Relaxed crystal structures

Y2Ir2Sn (P4/mbm), relaxed in r2SCAN:
{"group": "P4/mbm", "cell": {"a": 7.348, "c": 3.966}, "sites": [["Y", "4g", 0.1791, 0.6791, 0], ["Sn", "2b", 0, 0, 0.5], ["Ir", "4h", 0.3761, 0.8761, 0.5]]}

Y3Ir2 (P4/mbm), relaxed in r2SCAN:
{"group": "P4/mbm", "cell": {"a": 7.517, "c": 4.039}, "sites": [["Y", "4g", 0.1635, 0.6635, 0], ["Y", "2b", 0, 0, 0.5], ["Ir", "4h", 0.3648, 0.8648, 0.5]]}

Y3Pt2 (P4/mbm), relaxed in r2SCAN:
{"group": "P4/mbm", "cell": {"a": 7.679, "c": 4.03}, "sites": [["Y", "4g", 0.1603, 0.6603, 0], ["Y", "2b", 0, 0, 0.5], ["Pt", "4h", 0.361, 0.861, 0.5]]}

Y2ZrPt2 (P4/mbm), relaxed in r2SCAN:
{"group": "P4/mbm", "cell": {"a": 7.081, "c": 4.52}, "sites": [["Y", "4g", 0.1698, 0.6698, 0], ["Zr", "2b", 0, 0, 0.5], ["Pt", "4h", 0.3608, 0.8608, 0.5]]}

LuY2Pt2 (P4/mbm), relaxed in r2SCAN:
{"group": "P4/mbm", "cell": {"a": 7.56, "c": 4.066}, "sites": [["Y", "4g", 0.1624, 0.6624, 0], ["Lu", "2b", 0, 0, 0.5], ["Pt", "4h", 0.3596, 0.8596, 0.5]]}

LuY5Pt4 (P4/mbm), relaxed in r2SCAN:
{"group": "P4/mbm", "cell": {"a": 7.619, "c": 8.095}, "sites": [["Y", "8k", 0.1615, 0.6615, 0.2481], ["Lu", "2a", 0, 0, 0], ["Y", "2b", 0, 0, 0.5], ["Pt", "4g", 0.3592, 0.8592, 0], ["Pt", "4h", 0.3617, 0.8617, 0.5]]}

La2YIr2 (P4/mbm), relaxed in r2SCAN:
{"group": "P4/mbm", "cell": {"a": 7.79, "c": 4.146}, "sites": [["La", "4g", 0.1591, 0.6591, 0], ["Y", "2b", 0, 0, 0.5], ["Ir", "4h", 0.3513, 0.8513, 0.5]]}

Y4MgPt4Sn (P4/mbm), relaxed in r2SCAN:
{"group": "P4/mbm", "cell": {"a": 7.699, "c": 7.419}, "sites": [["Y", "8k", 0.1696, 0.6696, 0.2467], ["Sn", "2a", 0, 0, 0], ["Mg", "2b", 0, 0, 0.5], ["Pt", "4g", 0.3703, 0.8703, 0], ["Pt", "4h", 0.367, 0.867, 0.5]]}
